Relaxed structures from a DFT study of the Si vacancy at the C core of the Frank partial of vacancy type in SiC (P63mc)

They can include metastable forms and reference structures, such as a clean host or a free molecule. Learned potentials proposed many of the starting structures, and made any amorphous part.

The defect in the dipole's cell (C360Si359, charge -1, net moment 1 μB), relaxed in r2SCAN:
719
Lattice="15.9459 -19.0004 0.0069 16.0182 19.0004 0.1043 0 0 12.3107" pbc="T T T"
C 15.934 -9.072 0.033
Si 19.472 -8.436 0.048
Si 10.646 -5.565 0.027
C 14.188 -6.48 0.051
C 19.478 -6.547 0.069
Si 15.973 -5.924 0.067
Si 21.232 -5.867 0.072
C 16.02 -4.054 0.1
C 21.248 -4 0.091
C 10.681 -3.713 0.077
Si 17.783 -3.436 0.105
Si 12.497 -3.287 0.1
C 17.861 -1.562 0.143
Si 21.353 -0.915 0.145
Si 10.775 -0.813 0.12
C 10.812 1.014 0.131
C 14.304 3.418 0.141
C 19.496 3.421 0.146
Si 10.791 3.813 0.107
Si 21.252 3.988 0.141
Si 16.04 4.06 0.138
C 10.709 5.646 0.084
Si 7.127 5.739 0.054
C 21.28 5.848 0.105
C 16.018 5.934 0.112
Si 12.477 6.395 0.097
Si 17.777 6.572 0.109
C 7.132 7.652 0.059
C 12.476 8.267 0.084
C 17.772 8.462 0.089
Si 10.664 8.686 0.074
Si 15.996 9.081 0.086
C 12.577 -1.441 0.176
Si 16.115 -0.931 0.15
C 16.121 0.935 0.182
Si 14.384 1.557 0.187
Si 19.538 1.55 0.212
C 21.274 0.915 0.296
Si 6.334 0.18 1.318
C 25.26 0.458 1.347
C 4.456 -0.376 1.43
Si 0.794 0.318 1.447
C 16.791 -16.757 1.484
C 18.626 -14.206 1.528
C 13.238 -14.039 1.507
Si 15.038 -13.49 1.52
Si 20.417 -13.528 1.55
C 15.044 -11.571 1.547
C 9.733 -11.1 1.525
Si 13.288 -10.82 1.541
C 7.943 -8.393 1.513
Si 11.511 -8.142 1.546
C 6.151 -5.691 1.495
Si 7.956 -5.232 1.486
C 7.973 -3.341 1.461
C 2.612 -2.915 1.467
Si 4.442 -2.324 1.453
Si 24.226 -1.104 1.537
Si 27.188 0.53 1.484
C 6.38 2.249 1.493
Si 2.681 2.867 1.486
C 20.404 -11.594 1.572
Si 18.611 -11 1.563
C 18.598 -9.098 1.581
C 13.264 -8.929 1.558
C 23.925 -8.749 1.596
Si 16.828 -8.455 1.577
Si 22.118 -8.309 1.593
C 16.84 -6.566 1.601
C 22.116 -6.44 1.607
C 11.511 -6.263 1.565
Si 18.605 -5.937 1.611
Si 13.325 -5.814 1.587
Si 23.863 -5.713 1.598
C 18.64 -4.063 1.636
C 13.375 -3.96 1.624
C 23.84 -3.892 1.595
Si 15.158 -3.405 1.639
Si 20.39 -3.405 1.637
Si 9.79 -3.019 1.613
Si 25.494 -2.978 1.591
C 29.106 -2.934 1.571
C 30.892 -0.308 1.551
C 27.369 2.519 1.568
Si 29.193 3.025 1.584
Si 8.1 3.203 1.575
Si 23.881 3.799 1.577
C 8.064 5.159 1.573
C 23.937 5.645 1.591
C 13.375 5.846 1.644
Si 25.758 6.003 1.606
Si 9.786 6.095 1.623
Si 15.13 6.539 1.646
Si 20.419 6.507 1.642
C 9.801 7.982 1.613
Si 7.986 8.371 1.594
C 15.127 8.425 1.628
C 20.42 8.387 1.625
Si 23.996 8.722 1.616
Si 13.334 8.947 1.623
Si 18.658 9.074 1.626
C 13.32 10.845 1.605
C 18.639 10.968 1.611
Si 11.511 11.3 1.597
Si 22.198 11.409 1.612
Si 16.857 11.631 1.606
C 11.493 13.215 1.588
C 16.833 13.55 1.59
Si 13.215 14.088 1.582
Si 18.63 14.165 1.589
Si 14.97 16.753 1.565
C 15.235 -1.538 1.677
C 20.484 -1.544 1.677
Si 13.486 -0.902 1.688
Si 18.722 -0.936 1.683
C 13.473 0.944 1.691
C 18.692 0.929 1.74
Si 11.7 1.522 1.718
Si 16.954 1.564 1.714
C 11.668 3.342 1.666
C 16.901 3.441 1.68
C 22.097 3.358 1.684
Si 13.411 3.993 1.67
Si 18.646 4.056 1.68
C 18.646 5.931 1.652
C 9.837 -1.169 1.796
Si 22.169 1.513 1.873
C 8.663 -0.309 2.342
C 7.227 -0.668 2.761
Si 24.48 1.274 2.833
C 14.046 -16.693 3.015
Si 15.883 -16.102 3.027
C 8.824 -5.957 3.041
Si 5.292 -4.974 3.027
C 5.305 -3.054 3.005
Si 7.128 -2.582 2.965
C 1.705 -0.332 2.988
C 28.059 -0.271 3.047
Si 3.554 0.287 2.963
C 3.6 2.226 3.019
Si 5.432 2.89 3.034
C 15.92 -14.175 3.055
Si 17.722 -13.561 3.069
Si 12.387 -13.298 3.05
C 17.72 -11.64 3.096
C 12.386 -11.384 3.075
Si 15.945 -10.969 3.09
Si 21.273 -10.898 3.116
Si 10.639 -10.568 3.067
C 15.934 -9.072 3.109
C 21.256 -9.005 3.127
C 10.599 -8.679 3.078
Si 14.175 -8.359 3.101
Si 19.475 -8.44 3.125
Si 24.798 -8.043 3.136
Si 8.844 -7.85 3.053
C 14.188 -6.479 3.124
C 19.48 -6.55 3.145
C 24.797 -6.171 3.136
Si 15.973 -5.924 3.141
Si 21.233 -5.868 3.148
Si 10.65 -5.567 3.105
Si 26.519 -5.268 3.133
Si 22.987 -3.318 3.133
C 26.489 -3.338 3.128
Si 28.156 -2.334 3.105
C 23.152 -1.421 3.107
Si 29.963 0.354 3.086
C 24.701 3.091 3.095
Si 26.548 3.324 3.116
C 5.398 4.859 3.078
C 26.606 5.245 3.141
Si 7.141 5.709 3.113
Si 23.079 6.328 3.142
C 7.138 7.631 3.122
C 10.663 10.564 3.137
C 15.973 10.98 3.148
Si 14.175 11.554 3.141
Si 19.532 11.576 3.149
C 14.143 13.493 3.125
C 19.51 13.487 3.133
Si 15.924 14.185 3.125
C 15.895 16.113 3.109
Si 17.72 16.743 3.106
C 16.019 -4.052 3.17
C 21.249 -4.001 3.167
C 10.692 -3.702 3.155
Si 17.782 -3.435 3.178
Si 12.528 -3.324 3.175
C 17.855 -1.56 3.212
C 12.655 -1.498 3.244
Si 16.106 -0.931 3.214
Si 21.355 -0.915 3.22
C 16.091 0.935 3.234
Si 14.34 1.553 3.232
C 8.996 2.857 3.177
C 14.29 3.415 3.211
C 19.498 3.421 3.222
Si 10.731 3.752 3.206
Si 21.253 3.989 3.219
Si 16.031 4.056 3.211
C 10.695 5.611 3.173
C 21.28 5.848 3.183
C 16.013 5.93 3.189
Si 12.462 6.379 3.18
Si 17.774 6.57 3.187
C 23.079 8.201 3.153
C 12.472 8.257 3.163
C 17.77 8.461 3.168
Si 10.662 8.681 3.152
Si 21.323 8.953 3.161
Si 15.994 9.078 3.165
C 21.3 10.838 3.154
Si 10.933 -0.863 3.284
C 11.005 0.926 3.321
Si 19.54 1.551 3.285
C 21.276 0.915 3.372
Si 9.19 1.019 3.488
Si 6.347 0.183 4.375
C 25.258 0.459 4.425
C 7.985 -3.337 4.535
C 2.615 -2.912 4.546
Si 4.445 -2.327 4.531
C 4.484 -0.378 4.473
Si 0.79 0.318 4.529
C 16.79 -16.757 4.562
C 18.628 -14.205 4.605
C 13.238 -14.039 4.585
Si 15.038 -13.49 4.598
Si 20.42 -13.528 4.625
C 15.045 -11.57 4.624
C 20.407 -11.594 4.648
C 9.733 -11.101 4.602
Si 18.612 -11.001 4.64
Si 13.288 -10.82 4.618
C 13.265 -8.928 4.635
C 7.944 -8.391 4.592
Si 11.511 -8.143 4.623
C 11.513 -6.262 4.642
C 6.157 -5.687 4.573
Si 7.965 -5.234 4.569
C 29.105 -2.934 4.65
Si 24.225 -1.104 4.615
C 30.89 -0.308 4.632
Si 27.187 0.53 4.562
C 6.36 2.268 4.574
C 27.369 2.519 4.646
Si 2.68 2.869 4.563
Si 14.969 16.753 4.644
C 18.599 -9.099 4.658
C 23.924 -8.753 4.671
Si 16.829 -8.456 4.653
Si 22.118 -8.31 4.67
C 16.84 -6.566 4.676
C 22.115 -6.44 4.684
Si 18.605 -5.937 4.686
Si 13.331 -5.824 4.668
Si 23.862 -5.712 4.675
C 18.641 -4.063 4.71
C 13.388 -3.975 4.707
C 23.839 -3.892 4.673
Si 15.17 -3.413 4.717
Si 20.39 -3.405 4.712
Si 9.804 -3.005 4.702
Si 25.493 -2.977 4.669
Si 29.193 3.025 4.662
Si 8.047 3.293 4.7
C 11.681 3.329 4.749
Si 23.881 3.799 4.655
Si 13.411 3.994 4.747
C 8.041 5.209 4.68
C 23.937 5.644 4.669
C 13.377 5.846 4.723
C 18.645 5.93 4.729
Si 25.758 6.003 4.684
Si 9.783 6.097 4.707
Si 15.13 6.538 4.724
Si 20.419 6.506 4.719
C 9.801 7.982 4.693
Si 7.985 8.365 4.668
C 15.126 8.424 4.707
C 20.42 8.387 4.704
Si 23.996 8.723 4.694
Si 13.332 8.944 4.7
Si 18.657 9.074 4.705
C 13.32 10.843 4.682
C 18.639 10.969 4.692
Si 11.511 11.299 4.675
Si 22.2 11.41 4.691
Si 16.857 11.631 4.685
C 11.493 13.214 4.665
C 16.834 13.551 4.669
Si 13.215 14.088 4.661
Si 18.632 14.165 4.668
C 15.262 -1.548 4.756
C 20.485 -1.544 4.75
Si 13.527 -0.91 4.776
Si 18.724 -0.937 4.753
C 13.552 0.933 4.794
C 18.688 0.928 4.805
Si 11.81 1.511 4.836
Si 16.948 1.563 4.775
C 16.898 3.44 4.75
C 22.096 3.357 4.762
Si 18.644 4.054 4.755
C 9.935 -1.169 4.888
Si 22.167 1.512 4.951
C 8.761 -0.073 5.212
C 7.291 -0.567 5.783
Si 24.479 1.274 5.911
Si 7.179 -2.52 6.034
Si 3.58 0.293 6.039
C 14.045 -16.693 6.093
Si 15.883 -16.101 6.105
C 15.92 -14.175 6.133
Si 17.722 -13.561 6.147
Si 12.387 -13.297 6.128
Si 10.639 -10.569 6.144
Si 8.846 -7.849 6.132
C 8.83 -5.952 6.121
Si 5.311 -4.953 6.106
C 5.341 -3.014 6.08
C 1.722 -0.329 6.06
C 28.058 -0.271 6.125
C 3.599 2.229 6.098
Si 5.422 2.895 6.122
C 17.721 -11.639 6.173
C 12.387 -11.384 6.153
Si 15.946 -10.97 6.168
Si 21.268 -10.889 6.194
C 15.936 -9.073 6.187
C 21.252 -8.998 6.204
C 10.6 -8.681 6.155
Si 14.177 -8.363 6.18
Si 19.472 -8.436 6.202
Si 24.797 -8.042 6.212
C 14.193 -6.486 6.203
C 19.476 -6.547 6.223
C 24.797 -6.17 6.213
Si 15.977 -5.927 6.218
Si 21.231 -5.867 6.226
Si 10.657 -5.564 6.184
Si 26.518 -5.268 6.21
C 16.027 -4.057 6.248
C 21.247 -4 6.244
C 10.703 -3.699 6.231
Si 22.985 -3.317 6.211
C 26.489 -3.338 6.206
Si 28.156 -2.333 6.183
C 23.15 -1.421 6.185
Si 29.963 0.354 6.164
C 24.701 3.091 6.173
Si 26.548 3.324 6.194
C 5.394 4.865 6.159
C 26.605 5.246 6.219
Si 7.127 5.741 6.208
Si 23.078 6.328 6.22
C 7.131 7.652 6.207
C 23.079 8.201 6.231
C 12.472 8.259 6.242
C 17.772 8.462 6.247
Si 10.662 8.683 6.23
Si 21.324 8.955 6.24
Si 15.996 9.08 6.242
C 10.663 10.565 6.214
C 21.303 10.842 6.232
C 15.974 10.982 6.226
Si 14.175 11.554 6.218
Si 19.538 11.584 6.226
C 14.144 13.495 6.203
C 19.524 13.502 6.21
Si 15.927 14.188 6.204
C 15.899 16.116 6.187
Si 17.727 16.747 6.186
Si 17.789 -3.437 6.255
Si 12.541 -3.326 6.254
C 17.875 -1.564 6.288
C 12.686 -1.501 6.324
Si 16.135 -0.934 6.29
Si 21.352 -0.915 6.298
C 16.133 0.932 6.315
Si 14.401 1.556 6.316
C 9.006 2.874 6.263
C 14.304 3.417 6.286
C 19.495 3.42 6.298
Si 10.743 3.753 6.284
Si 21.251 3.988 6.295
Si 16.039 4.059 6.287
C 10.698 5.613 6.252
C 21.28 5.848 6.26
C 16.018 5.933 6.266
Si 12.464 6.38 6.258
Si 17.776 6.571 6.264
Si 10.971 -0.85 6.387
C 11.06 0.938 6.416
C 21.271 0.914 6.447
Si 19.534 1.549 6.36
Si 9.244 1.04 6.628
C 4.515 -0.361 7.549
Si 6.391 0.232 7.475
C 25.258 0.458 7.503
C 16.791 -16.756 7.64
Si 7.971 -5.217 7.648
C 7.999 -3.311 7.61
C 2.63 -2.903 7.622
Si 4.467 -2.308 7.612
Si 0.799 0.32 7.605
Si 27.187 0.53 7.64
Si 2.679 2.87 7.643
C 18.626 -14.205 7.683
C 13.238 -14.038 7.663
Si 15.038 -13.49 7.676
Si 20.415 -13.523 7.705
C 15.046 -11.571 7.702
C 20.404 -11.589 7.727
C 9.733 -11.1 7.68
Si 18.61 -10.998 7.718
Si 13.289 -10.821 7.696
C 18.597 -9.097 7.736
C 13.267 -8.93 7.713
C 23.924 -8.744 7.749
Si 16.827 -8.455 7.733
C 7.945 -8.389 7.669
Si 22.116 -8.306 7.748
Si 11.513 -8.148 7.698
C 11.519 -6.273 7.714
Si 13.334 -5.828 7.745
C 6.164 -5.675 7.651
Si 25.493 -2.977 7.747
C 29.107 -2.933 7.727
Si 24.224 -1.104 7.692
C 30.895 -0.307 7.707
C 6.371 2.286 7.656
C 27.369 2.519 7.723
Si 29.193 3.025 7.739
Si 23.88 3.799 7.732
C 23.936 5.644 7.747
Si 7.984 8.377 7.748
C 11.494 13.216 7.743
C 16.84 13.556 7.745
Si 13.216 14.09 7.738
Si 18.64 14.174 7.746
Si 14.972 16.755 7.722
C 16.838 -6.565 7.757
C 22.113 -6.437 7.762
Si 18.603 -5.936 7.766
Si 23.861 -5.712 7.753
C 18.639 -4.062 7.792
C 13.398 -3.982 7.781
C 23.839 -3.891 7.75
Si 15.179 -3.415 7.793
Si 20.39 -3.405 7.792
Si 9.819 -2.992 7.785
C 15.298 -1.552 7.826
C 20.486 -1.545 7.832
Si 13.576 -0.909 7.844
Si 18.724 -0.939 7.838
Si 8.07 3.308 7.785
C 11.704 3.343 7.824
C 16.903 3.439 7.83
C 22.095 3.357 7.839
Si 13.428 4.001 7.823
Si 18.647 4.054 7.833
C 8.038 5.227 7.761
C 13.386 5.852 7.8
C 18.647 5.93 7.806
Si 25.758 6.003 7.762
Si 9.784 6.104 7.783
Si 15.136 6.542 7.801
Si 20.42 6.507 7.797
C 9.8 7.988 7.77
C 15.129 8.427 7.784
C 20.421 8.388 7.781
Si 23.996 8.724 7.772
Si 13.334 8.947 7.777
Si 18.659 9.078 7.781
C 13.32 10.845 7.759
C 18.642 10.975 7.768
Si 11.511 11.301 7.752
Si 22.203 11.417 7.769
Si 16.86 11.635 7.762
C 13.612 0.936 7.862
C 18.696 0.926 7.891
Si 11.884 1.53 7.897
Si 16.96 1.561 7.862
C 9.952 -1.151 7.959
Si 22.164 1.511 8.028
C 8.799 -0.032 8.37
C 7.324 -0.536 8.893
Si 24.479 1.273 8.988
Si 7.201 -2.497 9.127
C 1.728 -0.326 9.135
Si 3.594 0.297 9.119
C 14.046 -16.693 9.17
Si 15.883 -16.101 9.183
C 15.92 -14.175 9.211
Si 17.722 -13.561 9.226
Si 12.386 -13.297 9.206
C 12.386 -11.384 9.231
Si 15.945 -10.969 9.246
Si 10.639 -10.567 9.222
C 10.6 -8.677 9.233
Si 8.844 -7.844 9.21
C 8.827 -5.949 9.199
Si 5.317 -4.941 9.186
C 5.354 -3.001 9.159
C 28.06 -0.27 9.202
Si 29.965 0.355 9.241
C 3.602 2.234 9.176
Si 5.425 2.9 9.2
C 5.392 4.873 9.237
C 17.721 -11.639 9.251
Si 21.264 -10.883 9.273
C 15.934 -9.072 9.266
C 21.249 -8.994 9.282
Si 14.175 -8.36 9.261
Si 19.47 -8.434 9.281
Si 24.797 -8.039 9.291
C 14.188 -6.48 9.287
C 19.476 -6.545 9.302
C 24.797 -6.168 9.291
Si 15.973 -5.925 9.3
Si 21.23 -5.866 9.304
Si 10.659 -5.575 9.25
Si 26.518 -5.267 9.288
C 16.021 -4.055 9.334
C 21.247 -3.999 9.323
C 10.716 -3.734 9.282
Si 17.785 -3.437 9.339
Si 12.545 -3.324 9.322
Si 22.986 -3.317 9.289
C 26.489 -3.337 9.283
Si 28.156 -2.333 9.26
C 23.151 -1.421 9.264
C 9.042 2.895 9.329
C 24.7 3.091 9.25
Si 26.547 3.324 9.271
C 26.605 5.246 9.297
C 10.708 5.624 9.328
Si 7.118 5.762 9.279
C 21.28 5.848 9.338
C 16.021 5.934 9.343
Si 23.078 6.329 9.297
Si 12.471 6.387 9.333
Si 17.779 6.572 9.341
C 7.127 7.667 9.284
C 23.079 8.201 9.308
C 12.474 8.264 9.319
C 17.773 8.464 9.323
Si 10.664 8.689 9.306
Si 21.324 8.957 9.316
Si 15.998 9.083 9.319
C 10.663 10.569 9.291
C 21.304 10.845 9.308
C 15.976 10.984 9.302
Si 14.176 11.557 9.295
Si 19.541 11.588 9.304
C 14.146 13.496 9.279
C 19.529 13.507 9.288
Si 15.929 14.19 9.28
C 15.903 16.118 9.263
Si 17.734 16.75 9.262
C 17.867 -1.564 9.376
C 12.743 -1.507 9.364
Si 11.033 -0.862 9.439
Si 16.123 -0.937 9.383
Si 21.353 -0.916 9.378
C 11.176 0.939 9.439
C 16.136 0.93 9.407
Si 19.536 1.549 9.443
Si 14.407 1.554 9.403
C 14.312 3.417 9.366
C 19.496 3.42 9.378
Si 10.758 3.766 9.353
Si 21.252 3.988 9.374
Si 16.046 4.06 9.366
C 21.273 0.914 9.528
Si 9.417 1.085 9.831
C 4.517 -0.358 10.627
Si 6.444 0.231 10.616
C 25.259 0.458 10.581
C 16.793 -16.756 10.718
C 13.238 -14.039 10.74
C 7.944 -8.391 10.745
C 6.161 -5.678 10.729
Si 7.966 -5.205 10.727
C 8.001 -3.306 10.696
C 2.629 -2.903 10.699
Si 4.47 -2.305 10.692
Si 0.8 0.319 10.68
Si 27.187 0.53 10.717
C 6.38 2.304 10.73
Si 2.682 2.869 10.722
C 18.627 -14.205 10.762
Si 15.038 -13.49 10.754
Si 20.417 -13.524 10.785
C 15.045 -11.57 10.78
C 20.406 -11.59 10.806
C 9.733 -11.1 10.758
Si 18.611 -10.999 10.797
Si 13.288 -10.82 10.774
C 18.597 -9.097 10.814
C 13.265 -8.929 10.792
C 23.923 -8.744 10.829
Si 16.827 -8.455 10.811
Si 22.116 -8.306 10.826
Si 11.511 -8.142 10.779
C 16.839 -6.565 10.836
C 22.114 -6.437 10.84
C 11.512 -6.264 10.798
Si 18.604 -5.936 10.845
Si 13.325 -5.814 10.83
Si 23.862 -5.712 10.831
C 23.839 -3.891 10.829
Si 9.845 -2.995 10.811
Si 25.493 -2.977 10.824
C 29.107 -2.933 10.804
Si 24.225 -1.104 10.771
C 30.895 -0.307 10.783
C 27.369 2.519 10.801
Si 29.193 3.025 10.817
Si 8.047 3.362 10.798
Si 23.88 3.799 10.81
C 8.032 5.255 10.826
C 23.937 5.644 10.824
Si 25.758 6.003 10.84
Si 9.784 6.118 10.849
C 9.8 7.996 10.845
Si 7.982 8.377 10.829
Si 23.996 8.724 10.849
C 13.321 10.847 10.836
C 18.641 10.974 10.843
Si 11.511 11.302 10.83
Si 22.203 11.418 10.846
Si 16.86 11.635 10.839
C 11.494 13.216 10.82
C 16.839 13.556 10.822
Si 13.216 14.09 10.815
Si 18.64 14.174 10.823
Si 14.972 16.754 10.798
C 18.64 -4.063 10.871
C 13.377 -3.961 10.876
Si 15.164 -3.411 10.879
Si 20.389 -3.405 10.871
C 15.26 -1.548 10.926
C 20.485 -1.544 10.912
C 10.066 -1.241 10.87
Si 13.517 -0.918 10.944
Si 18.723 -0.938 10.92
Si 11.897 1.526 10.948
C 11.725 3.343 10.903
C 16.901 3.44 10.913
C 22.095 3.357 10.918
Si 13.442 4.006 10.9
Si 18.646 4.055 10.913
C 13.39 5.856 10.876
C 18.647 5.931 10.885
Si 15.139 6.545 10.877
Si 20.42 6.507 10.875
C 15.13 8.429 10.86
C 20.42 8.388 10.857
Si 13.336 8.95 10.853
Si 18.659 9.078 10.858
C 13.606 0.928 10.967
C 18.694 0.927 10.974
Si 16.957 1.563 10.951
Si 22.166 1.512 11.107
C 9.585 1.535 11.865
C 7.096 -0.561 12.124
Si 24.479 1.274 12.066
C 14.046 -16.693 12.247
C 5.335 -3.028 12.239
Si 7.178 -2.464 12.206
C 1.721 -0.33 12.213
Si 3.586 0.288 12.196
Si 15.883 -16.102 12.26
C 15.92 -14.175 12.289
Si 17.721 -13.561 12.303
Si 12.386 -13.297 12.284
C 17.72 -11.639 12.329
C 12.386 -11.384 12.309
Si 15.945 -10.969 12.324
Si 10.639 -10.567 12.3
C 10.599 -8.678 12.312
Si 14.174 -8.359 12.337
Si 8.842 -7.848 12.285
C 8.821 -5.957 12.274
Si 5.306 -4.95 12.261
Si 28.156 -2.333 12.337
C 23.151 -1.421 12.342
C 28.06 -0.271 12.279
Si 29.965 0.354 12.317
C 3.606 2.228 12.254
C 9.084 2.841 12.294
Si 5.435 2.893 12.277
C 24.701 3.091 12.328
Si 26.548 3.324 12.349
C 5.395 4.866 12.318
C 15.898 16.115 12.34
Si 17.727 16.746 12.337
Si 21.268 -10.89 12.353
C 21.252 -8.999 12.36
Si 24.798 -8.04 12.369
C 24.797 -6.169 12.369
Si 26.519 -5.268 12.366
Si 22.986 -3.317 12.367
C 26.489 -3.338 12.361
C 26.605 5.246 12.374
Si 23.079 6.328 12.375
C 23.079 8.201 12.385
Si 21.324 8.954 12.393
C 10.664 10.567 12.37
C 21.302 10.84 12.384
C 15.974 10.982 12.38
Si 14.176 11.555 12.373
Si 19.537 11.583 12.381
C 14.144 13.495 12.357
C 19.519 13.497 12.366
Si 15.927 14.187 12.357
